Relaxed structures from a DFT study of interstitial H at the Si core of the Frank partial of vacancy type in SiC (P63mc)

They can include metastable forms and reference structures, such as a clean host or a free molecule. Learned potentials proposed many of the starting structures, and made any amorphous part.

The defect in the perfect supercell (C384HSi384, charge +1), relaxed in r2SCAN:
769
Lattice="15.992 -20.1532 0 15.992 20.1532 0 0 0 12.3107" pbc="T T T"
Si 15.994 -15.111 -0.001
C 10.661 -13.227 0.001
C 15.992 -13.227 0
C 21.323 -13.227 -0.001
Si 14.215 -12.593 0.001
Si 19.548 -12.594 0
C 8.885 -10.701 0
C 14.215 -10.701 0.001
C 19.546 -10.701 0
Si 10.661 -10.077 0
Si 15.992 -10.076 0
Si 21.323 -10.078 0
C 10.662 -8.189 0
C 15.992 -8.189 0
C 21.322 -8.189 0
Si 7.109 -7.559 -0.001
Si 12.438 -7.557 0
Si 17.768 -7.557 0
Si 23.098 -7.559 0
C 7.108 -5.664 -0.001
C 12.438 -5.663 0
C 17.768 -5.663 0.001
C 23.099 -5.664 0.001
Si 10.662 -5.04 -0.001
Si 15.992 -5.039 0
Si 21.32 -5.04 0.001
Si 26.649 -5.047 0
C 10.662 -3.151 -0.001
C 15.992 -3.151 0.001
C 21.322 -3.151 0.002
C 26.65 -3.153 0.001
Si 14.215 -2.52 0
Si 19.544 -2.52 0.001
Si 24.869 -2.523 0.001
C 30.222 -0.672 0.037
C 14.215 -0.625 0
C 19.545 -0.625 0.001
C 24.871 -0.627 0.002
Si 10.663 -0.001 -0.001
Si 15.992 -0.001 0
Si 21.319 -0.001 0.002
Si 26.634 0.004 0.003
C 10.662 1.887 -0.001
C 15.992 1.887 0.001
C 21.322 1.887 0.002
C 26.65 1.888 0.004
Si 12.439 2.518 0
Si 17.768 2.518 0.001
Si 23.096 2.52 0.003
Si 28.418 2.531 0.002
C 7.109 4.414 -0.001
C 12.439 4.413 0
C 17.769 4.413 0.001
C 23.099 4.413 0.002
C 28.429 4.416 0.001
Si 5.334 5.039 -0.001
Si 10.662 5.037 -0.001
Si 15.992 5.036 0
Si 21.321 5.038 0.002
Si 26.649 5.042 0.002
C 10.661 6.925 0
C 15.992 6.926 0
C 21.323 6.926 0.001
Si 8.885 7.556 0
Si 14.215 7.555 0
Si 19.545 7.556 0
Si 24.875 7.558 0.001
C 8.884 9.451 0
C 14.215 9.451 0
C 19.546 9.451 0
Si 10.661 10.072 0
Si 15.992 10.072 -0.001
Si 21.323 10.075 0
C 10.66 11.962 0
C 15.992 11.963 -0.001
C 21.323 11.964 -0.001
Si 12.436 12.588 -0.001
H 30.801 -0.745 0.981
Si 15.106 -17.631 1.542
C 15.102 -15.743 1.536
Si 13.325 -15.111 1.54
Si 18.661 -15.111 1.539
C 13.327 -13.227 1.54
C 18.658 -13.226 1.538
Si 11.549 -12.594 1.54
Si 16.882 -12.594 1.539
C 11.55 -10.701 1.539
C 16.88 -10.701 1.539
C 22.211 -10.702 1.539
Si 7.996 -10.077 1.539
Si 13.327 -10.076 1.539
Si 18.657 -10.077 1.539
C 7.996 -8.189 1.538
C 13.327 -8.189 1.539
C 18.657 -8.189 1.539
C 23.987 -8.19 1.539
Si 9.774 -7.558 1.539
Si 15.104 -7.557 1.539
Si 20.433 -7.558 1.539
Si 25.763 -7.562 1.539
C 9.773 -5.663 1.538
C 15.103 -5.663 1.539
C 20.434 -5.663 1.54
C 25.764 -5.665 1.54
Si 7.997 -5.04 1.538
Si 13.327 -5.039 1.539
Si 18.656 -5.039 1.54
Si 23.985 -5.042 1.54
C 2.666 -3.151 1.534
C 7.997 -3.151 1.537
C 13.327 -3.151 1.539
C 18.657 -3.151 1.54
C 23.986 -3.152 1.541
C 29.312 -3.158 1.537
Si 6.222 -2.521 1.537
Si 11.551 -2.52 1.538
Si 16.88 -2.52 1.539
Si 22.207 -2.521 1.541
Si 27.529 -2.533 1.542
C 0.887 -0.619 1.521
C 6.221 -0.625 1.537
C 11.55 -0.625 1.538
C 16.88 -0.625 1.539
C 22.209 -0.626 1.541
C 27.505 -0.631 1.548
Si 2.682 0.003 1.537
Si 8 -0.001 1.537
Si 13.328 -0.001 1.539
Si 18.656 -0.001 1.54
Si 23.98 -0.001 1.543
C 2.668 1.889 1.536
C 7.997 1.887 1.538
C 13.327 1.887 1.539
C 18.657 1.887 1.54
C 23.986 1.887 1.542
C 29.31 1.897 1.541
Si 4.45 2.522 1.538
Si 9.775 2.519 1.538
Si 15.104 2.518 1.539
Si 20.432 2.519 1.541
Si 25.758 2.523 1.544
C 4.443 4.414 1.538
C 9.773 4.413 1.538
C 15.104 4.413 1.539
C 20.434 4.413 1.54
C 25.764 4.414 1.541
Si 7.998 5.037 1.538
Si 13.327 5.036 1.539
Si 18.657 5.037 1.54
Si 23.985 5.039 1.541
C 7.996 6.926 1.538
C 13.327 6.926 1.539
C 18.658 6.926 1.539
C 23.988 6.926 1.54
Si 6.22 7.558 1.538
Si 11.55 7.555 1.538
Si 16.881 7.555 1.539
Si 22.21 7.557 1.54
C 11.55 9.451 1.539
C 16.881 9.451 1.538
C 22.211 9.452 1.539
Si 7.996 10.074 1.539
Si 13.326 10.072 1.538
Si 18.658 10.073 1.538
C 13.326 11.963 1.538
C 18.658 11.964 1.538
Si 15.104 12.589 1.538
Si 20.436 12.593 1.538
C 15.102 14.488 1.536
C 20.435 14.49 1.537
Si 13.322 15.097 1.541
Si 18.66 15.109 1.537
Si 16.887 17.624 1.532
Si 29.212 0.044 1.611
Si 15.995 -20.142 3.081
C 15.992 -18.262 3.076
Si 17.774 -17.629 3.077
C 17.769 -15.739 3.076
Si 15.993 -15.113 3.078
C 10.661 -13.226 3.079
C 15.992 -13.228 3.077
C 21.323 -13.227 3.077
Si 14.215 -12.594 3.079
Si 19.547 -12.594 3.078
C 8.885 -10.701 3.078
C 14.215 -10.702 3.078
C 19.546 -10.701 3.078
Si 10.661 -10.077 3.078
Si 15.992 -10.076 3.078
Si 21.323 -10.077 3.078
C 10.662 -8.189 3.078
C 15.992 -8.189 3.078
C 21.322 -8.189 3.078
Si 7.108 -7.558 3.077
Si 12.438 -7.557 3.078
Si 17.768 -7.557 3.078
Si 23.098 -7.559 3.078
C 7.108 -5.663 3.076
C 12.438 -5.663 3.078
C 17.769 -5.663 3.078
C 23.099 -5.664 3.079
Si 5.332 -5.041 3.076
Si 10.662 -5.04 3.077
Si 15.992 -5.039 3.078
Si 21.321 -5.04 3.079
Si 26.649 -5.045 3.08
C 5.331 -3.151 3.075
C 10.662 -3.151 3.077
C 15.992 -3.151 3.078
C 21.322 -3.151 3.08
C 26.65 -3.153 3.081
Si 3.557 -2.522 3.075
Si 8.886 -2.52 3.076
Si 14.215 -2.52 3.078
Si 19.544 -2.52 3.079
Si 24.869 -2.523 3.082
C 3.554 -0.626 3.074
C 8.885 -0.625 3.076
C 14.215 -0.625 3.078
C 19.545 -0.625 3.079
C 24.866 -0.627 3.085
C 30.194 -0.62 3.072
Si 5.336 -0.001 3.075
Si 10.663 -0.001 3.077
Si 15.992 -0.001 3.078
Si 21.319 -0.001 3.081
Si 26.628 0.002 3.098
C 5.332 1.887 3.076
C 10.662 1.887 3.077
C 15.992 1.887 3.078
C 21.322 1.887 3.08
C 26.649 1.888 3.083
Si 7.111 2.519 3.076
Si 12.439 2.518 3.078
Si 17.768 2.518 3.079
Si 23.096 2.52 3.082
Si 28.419 2.532 3.093
C 7.108 4.413 3.077
C 12.439 4.413 3.078
C 17.769 4.413 3.079
C 23.099 4.413 3.08
C 28.429 4.417 3.08
Si 5.333 5.039 3.077
Si 10.662 5.037 3.077
Si 15.992 5.036 3.078
Si 21.321 5.037 3.079
Si 26.649 5.042 3.081
C 10.662 6.926 3.077
C 15.992 6.926 3.078
C 21.323 6.926 3.079
Si 8.885 7.556 3.077
Si 14.215 7.555 3.078
Si 19.546 7.556 3.078
Si 24.875 7.559 3.079
C 8.884 9.451 3.078
C 14.215 9.451 3.077
C 19.546 9.451 3.077
Si 10.661 10.073 3.078
Si 15.992 10.073 3.077
Si 21.323 10.075 3.078
C 10.66 11.963 3.078
C 15.992 11.964 3.076
C 21.323 11.964 3.077
Si 12.437 12.589 3.078
Si 17.769 12.593 3.076
C 12.436 14.487 3.079
C 17.768 14.491 3.075
Si 15.992 15.11 3.075
C 15.989 17.007 3.071
Si 14.209 17.624 3.08
Si 15.103 -17.629 4.619
C 15.103 -15.739 4.616
Si 13.327 -15.111 4.62
Si 18.66 -15.113 4.616
C 13.327 -13.227 4.618
C 18.657 -13.227 4.616
Si 11.549 -12.594 4.618
Si 16.881 -12.594 4.616
C 11.55 -10.701 4.617
C 16.88 -10.702 4.616
C 22.211 -10.702 4.616
Si 7.996 -10.077 4.617
Si 13.326 -10.076 4.617
Si 18.657 -10.077 4.617
C 7.996 -8.189 4.616
C 13.327 -8.189 4.617
C 18.657 -8.189 4.617
C 23.987 -8.19 4.617
Si 9.773 -7.558 4.616
Si 15.104 -7.557 4.617
Si 20.433 -7.558 4.617
Si 25.763 -7.561 4.617
C 9.773 -5.663 4.616
C 15.103 -5.663 4.617
C 20.434 -5.663 4.618
C 25.763 -5.664 4.618
Si 7.997 -5.04 4.615
Si 13.327 -5.039 4.617
Si 18.656 -5.039 4.617
Si 23.985 -5.042 4.618
C 2.664 -3.151 4.612
C 7.996 -3.151 4.615
C 13.327 -3.151 4.616
C 18.657 -3.151 4.618
C 23.986 -3.152 4.62
C 29.316 -3.151 4.616
Si 6.221 -2.521 4.614
Si 11.551 -2.52 4.616
Si 16.88 -2.52 4.617
Si 22.207 -2.521 4.619
Si 27.537 -2.523 4.62
C 0.886 -0.625 4.608
C 6.22 -0.625 4.613
C 11.55 -0.625 4.615
C 16.881 -0.625 4.617
C 22.208 -0.626 4.62
C 27.539 -0.626 4.622
Si 2.668 0.001 4.613
Si 7.999 -0.001 4.614
Si 13.328 -0.001 4.616
Si 18.656 -0.001 4.618
Si 23.98 -0.001 4.625
Si 29.311 0.002 4.633
C 2.666 1.888 4.614
C 7.997 1.887 4.615
C 13.327 1.887 4.616
C 18.657 1.887 4.618
C 23.986 1.887 4.621
C 29.318 1.888 4.62
Si 4.446 2.52 4.615
Si 9.775 2.519 4.616
Si 15.104 2.518 4.617
Si 20.433 2.519 4.619
Si 25.759 2.522 4.624
C 4.442 4.413 4.615
C 9.773 4.413 4.616
C 15.104 4.413 4.617
C 20.434 4.413 4.618
C 25.765 4.414 4.62
Si 7.998 5.037 4.616
Si 13.327 5.036 4.616
Si 18.657 5.037 4.617
Si 23.986 5.039 4.619
C 7.996 6.926 4.616
C 13.327 6.926 4.616
C 18.658 6.926 4.617
C 23.988 6.926 4.618
Si 6.22 7.557 4.616
Si 11.55 7.555 4.616
Si 16.881 7.556 4.616
Si 22.21 7.557 4.617
C 11.55 9.451 4.616
C 16.881 9.451 4.616
C 22.212 9.452 4.616
Si 7.996 10.074 4.617
Si 13.327 10.072 4.616
Si 18.658 10.074 4.616
C 13.327 11.963 4.616
C 18.657 11.964 4.615
Si 15.103 12.592 4.615
Si 20.435 12.594 4.615
C 15.103 14.491 4.614
C 20.434 14.49 4.614
Si 13.325 15.108 4.617
Si 18.659 15.111 4.614
Si 16.882 17.631 4.613
C 3.554 -0.626 6.15
C 15.993 -18.266 6.153
Si 17.772 -17.632 6.153
C 17.769 -15.739 6.154
Si 15.994 -15.112 6.155
C 10.661 -13.227 6.157
C 15.992 -13.227 6.155
C 21.323 -13.227 6.155
Si 14.215 -12.594 6.156
Si 19.547 -12.595 6.155
C 8.885 -10.702 6.156
C 14.215 -10.701 6.156
C 19.546 -10.701 6.155
Si 10.661 -10.077 6.156
Si 15.992 -10.076 6.155
Si 21.323 -10.078 6.155
C 10.662 -8.189 6.155
C 15.992 -8.189 6.155
C 21.322 -8.189 6.156
Si 7.108 -7.559 6.155
Si 12.438 -7.557 6.155
Si 17.768 -7.558 6.156
Si 23.098 -7.559 6.156
C 7.108 -5.664 6.154
C 12.438 -5.663 6.155
C 17.768 -5.663 6.156
C 23.099 -5.664 6.157
Si 5.332 -5.041 6.153
Si 10.662 -5.04 6.155
Si 15.992 -5.039 6.156
Si 21.32 -5.04 6.157
Si 26.651 -5.043 6.156
C 5.331 -3.151 6.152
C 10.662 -3.151 6.154
C 15.992 -3.151 6.156
C 21.322 -3.151 6.158
C 26.653 -3.152 6.158
Si 3.556 -2.521 6.151
Si 8.886 -2.52 6.154
Si 14.215 -2.52 6.155
Si 19.544 -2.52 6.157
Si 24.873 -2.521 6.159
C 8.886 -0.625 6.153
C 14.215 -0.625 6.155
C 19.545 -0.625 6.158
C 24.876 -0.626 6.161
C 30.208 -0.626 6.163
Si 0.001 0.001 6.151
Si 5.334 -0.001 6.152
Si 10.663 -0.001 6.154
Si 15.992 -0.001 6.156
Si 21.32 -0.001 6.159
Si 26.649 -0.001 6.164
C 5.332 1.887 6.153
C 10.662 1.887 6.154
C 15.992 1.887 6.156
C 21.322 1.887 6.158
C 26.654 1.887 6.161
Si 7.111 2.519 6.154
Si 12.439 2.518 6.155
Si 17.768 2.518 6.156
Si 23.097 2.519 6.16
Si 28.427 2.522 6.161
C 7.108 4.413 6.154
C 12.439 4.413 6.155
C 17.769 4.413 6.156
C 23.1 4.413 6.158
C 28.431 4.413 6.158
Si 5.333 5.038 6.154
Si 10.662 5.037 6.155
Si 15.992 5.036 6.156
Si 21.321 5.037 6.157
Si 26.652 5.04 6.159
C 10.662 6.926 6.155
C 15.992 6.925 6.155
C 21.323 6.926 6.156
Si 8.885 7.556 6.155
Si 14.215 7.555 6.155
Si 19.546 7.556 6.155
Si 24.876 7.558 6.156
C 8.884 9.451 6.155
C 14.215 9.451 6.155
C 19.546 9.451 6.155
Si 10.661 10.073 6.155
Si 15.992 10.073 6.154
Si 21.323 10.075 6.155
C 10.661 11.964 6.155
C 15.992 11.964 6.154
C 21.323 11.964 6.154
Si 12.437 12.591 6.155
Si 17.77 12.593 6.154
C 12.438 14.489 6.155
C 17.769 14.489 6.153
Si 15.993 15.11 6.152
C 15.992 17.002 6.151
Si 14.216 17.63 6.155
Si 15.106 -17.63 7.691
C 15.105 -15.739 7.693
Si 13.328 -15.113 7.696
Si 18.66 -15.113 7.692
C 13.327 -13.228 7.696
C 18.658 -13.227 7.693
Si 11.549 -12.595 7.695
Si 16.882 -12.594 7.693
C 11.55 -10.702 7.695
C 16.88 -10.701 7.694
C 22.211 -10.702 7.694
Si 7.996 -10.078 7.694
Si 13.326 -10.076 7.695
Si 18.657 -10.077 7.694
C 7.996 -8.189 7.694
C 13.327 -8.189 7.694
C 18.657 -8.189 7.694
C 23.987 -8.19 7.694
Si 9.774 -7.558 7.694
Si 15.104 -7.557 7.694
Si 20.433 -7.558 7.695
Si 25.763 -7.561 7.694
C 9.773 -5.664 7.693
C 15.103 -5.663 7.695
C 20.433 -5.664 7.695
C 25.764 -5.664 7.695
Si 7.998 -5.04 7.693
Si 13.327 -5.039 7.694
Si 18.656 -5.04 7.695
Si 23.985 -5.041 7.695
C 2.666 -3.151 7.69
C 7.997 -3.151 7.692
C 13.327 -3.151 7.694
C 18.657 -3.151 7.695
C 23.987 -3.151 7.697
C 29.319 -3.151 7.693
Si 6.222 -2.521 7.691
Si 11.551 -2.52 7.693
Si 16.879 -2.52 7.695
Si 22.209 -2.521 7.697
Si 27.54 -2.523 7.696
C 0.89 -0.626 7.685
C 6.222 -0.626 7.689
C 11.55 -0.625 7.693
C 16.88 -0.625 7.695
C 22.213 -0.625 7.698
C 27.545 -0.626 7.702
Si 2.671 0 7.687
Si 8 -0.001 7.691
Si 13.327 -0.001 7.694
Si 18.656 -0.001 7.696
Si 23.988 -0.001 7.7
Si 29.317 0 7.701
C 2.667 1.887 7.691
C 7.997 1.887 7.692
C 13.327 1.887 7.694
C 18.657 1.887 7.696
C 23.989 1.887 7.699
C 29.321 1.886 7.7
Si 4.447 2.52 7.691
Si 9.775 2.519 7.693
Si 15.104 2.518 7.695
Si 20.432 2.519 7.696
Si 25.762 2.52 7.699
C 4.443 4.414 7.693
C 9.774 4.413 7.693
C 15.104 4.413 7.694
C 20.434 4.413 7.696
C 25.766 4.412 7.698
Si 7.998 5.037 7.693
Si 13.327 5.036 7.694
Si 18.657 5.037 7.695
Si 23.986 5.038 7.697
C 7.996 6.926 7.693
C 13.327 6.925 7.694
C 18.658 6.926 7.694
C 23.988 6.926 7.695
Si 6.22 7.557 7.693
Si 11.55 7.555 7.694
Si 16.881 7.555 7.694
Si 22.211 7.557 7.695
C 11.55 9.451 7.694
C 16.881 9.451 7.693
C 22.212 9.451 7.694
Si 7.996 10.074 7.694
Si 13.327 10.072 7.693
Si 18.658 10.073 7.693
C 13.327 11.962 7.693
C 18.658 11.964 7.693
Si 15.104 12.591 7.692
Si 20.435 12.593 7.693
C 15.103 14.489 7.691
C 20.435 14.489 7.692
Si 13.327 15.108 7.692
Si 18.66 15.111 7.691
Si 16.884 17.63 7.687
C 15.996 -18.265 9.229
Si 17.776 -17.63 9.228
C 17.77 -15.739 9.232
Si 15.995 -15.111 9.23
C 10.662 -13.228 9.235
C 15.993 -13.226 9.233
C 21.323 -13.227 9.232
Si 14.216 -12.593 9.233
Si 19.547 -12.594 9.232
C 8.885 -10.702 9.233
C 14.215 -10.701 9.233
C 19.546 -10.701 9.233
Si 10.661 -10.077 9.233
Si 15.992 -10.076 9.233
Si 21.323 -10.078 9.233
C 10.662 -8.189 9.233
C 15.992 -8.189 9.233
C 21.322 -8.189 9.233
Si 7.109 -7.559 9.232
Si 12.438 -7.557 9.233
Si 17.768 -7.558 9.233
Si 23.098 -7.559 9.233
C 7.108 -5.664 9.232
C 12.438 -5.663 9.233
C 17.768 -5.663 9.234
C 23.099 -5.664 9.234
Si 5.333 -5.042 9.231
Si 10.662 -5.04 9.232
Si 15.991 -5.039 9.233
Si 21.32 -5.041 9.234
Si 26.65 -5.044 9.233
C 5.333 -3.152 9.23
C 10.662 -3.151 9.232
C 15.992 -3.151 9.233
C 21.322 -3.151 9.235
C 26.653 -3.151 9.235
Si 3.56 -2.523 9.227
Si 8.886 -2.52 9.231
Si 14.215 -2.52 9.233
Si 19.544 -2.52 9.234
Si 24.873 -2.522 9.236
C 3.563 -0.627 9.223
C 8.886 -0.625 9.231
C 14.215 -0.625 9.233
C 19.545 -0.625 9.234
C 24.883 -0.626 9.241
Si 0.009 0.004 9.215
Si 5.341 -0.001 9.227
Si 10.663 -0.001 9.232
Si 15.992 -0.001 9.233
Si 21.32 -0.001 9.235
Si 26.655 0 9.238
C 5.334 1.888 9.23
C 10.662 1.887 9.232
C 15.992 1.887 9.233
C 21.322 1.887 9.235
C 26.656 1.886 9.24
Si 7.112 2.52 9.231
Si 12.439 2.518 9.233
Si 17.768 2.519 9.234
Si 23.096 2.52 9.236
Si 28.428 2.522 9.233
C 7.109 4.414 9.232
C 12.439 4.413 9.233
C 17.769 4.413 9.234
C 23.099 4.413 9.235
C 28.432 4.411 9.237
Si 5.334 5.039 9.231
Si 10.662 5.037 9.232
Si 15.992 5.036 9.233
Si 21.321 5.037 9.234
Si 26.652 5.039 9.236
C 10.661 6.925 9.232
C 15.992 6.926 9.233
C 21.323 6.926 9.234
Si 8.885 7.556 9.232
Si 14.215 7.555 9.233
Si 19.546 7.556 9.233
Si 24.876 7.558 9.234
C 8.884 9.451 9.233
C 14.215 9.451 9.232
C 19.546 9.451 9.232
Si 10.661 10.072 9.233
Si 15.992 10.072 9.232
Si 21.323 10.074 9.233
C 10.66 11.962 9.233
C 15.992 11.962 9.231
C 21.323 11.964 9.232
Si 12.436 12.588 9.23
Si 17.77 12.591 9.231
C 12.435 14.485 9.229
C 17.77 14.489 9.23
Si 15.994 15.106 9.229
C 15.993 17 9.228
Si 14.218 17.623 9.229
C 30.215 -0.628 9.257
C 0.912 -0.631 10.741
Si 15.11 -17.621 10.761
C 15.104 -15.737 10.77
Si 13.326 -15.11 10.773
Si 18.662 -15.111 10.768
C 13.327 -13.226 10.773
C 18.658 -13.226 10.771
Si 11.549 -12.594 10.773
Si 16.882 -12.594 10.771
C 11.55 -10.701 10.772
C 16.88 -10.701 10.772
C 22.211 -10.702 10.772
Si 7.996 -10.078 10.772
Si 13.327 -10.076 10.772
Si 18.657 -10.077 10.772
C 7.996 -8.189 10.771
C 13.327 -8.189 10.772
C 18.657 -8.189 10.772
C 23.987 -8.19 10.772
Si 9.774 -7.558 10.772
Si 15.104 -7.557 10.772
Si 20.433 -7.558 10.772
Si 25.763 -7.562 10.772
C 9.773 -5.663 10.771
C 15.103 -5.663 10.772
C 20.433 -5.664 10.773
C 25.763 -5.665 10.772
Si 7.998 -5.04 10.771
Si 13.327 -5.039 10.772
Si 18.656 -5.04 10.773
Si 23.985 -5.042 10.773
C 2.668 -3.153 10.768
C 7.997 -3.151 10.77
C 13.327 -3.151 10.772
C 18.657 -3.151 10.773
C 23.986 -3.152 10.773
C 29.311 -3.166 10.758
Si 6.223 -2.521 10.769
Si 11.551 -2.52 10.771
Si 16.879 -2.52 10.772
Si 22.207 -2.521 10.773
Si 27.536 -2.529 10.773
C 6.221 -0.625 10.768
C 11.55 -0.625 10.771
C 16.88 -0.625 10.772
C 22.21 -0.626 10.774
C 27.56 -0.628 10.793
Si 2.696 0.002 10.758
Si 8 -0.001 10.77
Si 13.327 -0.001 10.772
Si 18.656 -0.001 10.773
Si 23.982 -0.001 10.774
Si 29.312 0.024 10.758
C 2.671 1.889 10.768
C 7.997 1.887 10.77
C 13.327 1.887 10.772
C 18.657 1.887 10.773
C 23.987 1.887 10.775
C 29.327 1.887 10.786
Si 4.452 2.522 10.768
Si 9.775 2.519 10.771
Si 15.104 2.518 10.772
Si 20.432 2.519 10.774
Si 25.759 2.522 10.774
C 4.444 4.415 10.77
C 9.774 4.413 10.771
C 15.104 4.413 10.772
C 20.434 4.413 10.773
C 25.764 4.413 10.774
Si 7.998 5.037 10.771
Si 13.327 5.036 10.772
Si 18.657 5.037 10.773
Si 23.985 5.039 10.774
C 7.996 6.926 10.771
C 13.327 6.925 10.771
C 18.658 6.926 10.772
C 23.988 6.926 10.773
Si 6.22 7.558 10.771
Si 11.55 7.555 10.771
Si 16.881 7.555 10.772
Si 22.21 7.557 10.772
C 11.55 9.451 10.771
C 16.881 9.451 10.771
C 22.212 9.452 10.772
Si 7.996 10.074 10.772
Si 13.326 10.071 10.771
Si 18.658 10.073 10.771
C 13.326 11.962 10.771
C 18.658 11.963 10.77
Si 15.104 12.588 10.77
Si 20.436 12.593 10.771
C 15.103 14.486 10.768
C 20.436 14.489 10.77
Si 13.323 15.092 10.765
Si 18.661 15.108 10.768
Si 16.888 17.62 10.761
C 15.998 -18.255 12.302
Si 17.788 -17.62 12.307
C 17.771 -15.735 12.309
Si 5.333 -5.042 12.309
C 5.332 -3.151 12.308
Si 3.56 -2.522 12.306
Si 8.886 -2.52 12.309
C 3.558 -0.625 12.306
C 8.885 -0.625 12.309
Si 0.119 0.05 12.251
Si 5.34 0 12.308
C 5.333 1.888 12.309
Si 7.112 2.52 12.309
Si 17.771 12.59 12.309
C 12.436 14.485 12.309
C 17.771 14.487 12.308
Si 15.996 15.098 12.307
C 15.992 16.996 12.302
Si 14.201 17.548 12.291
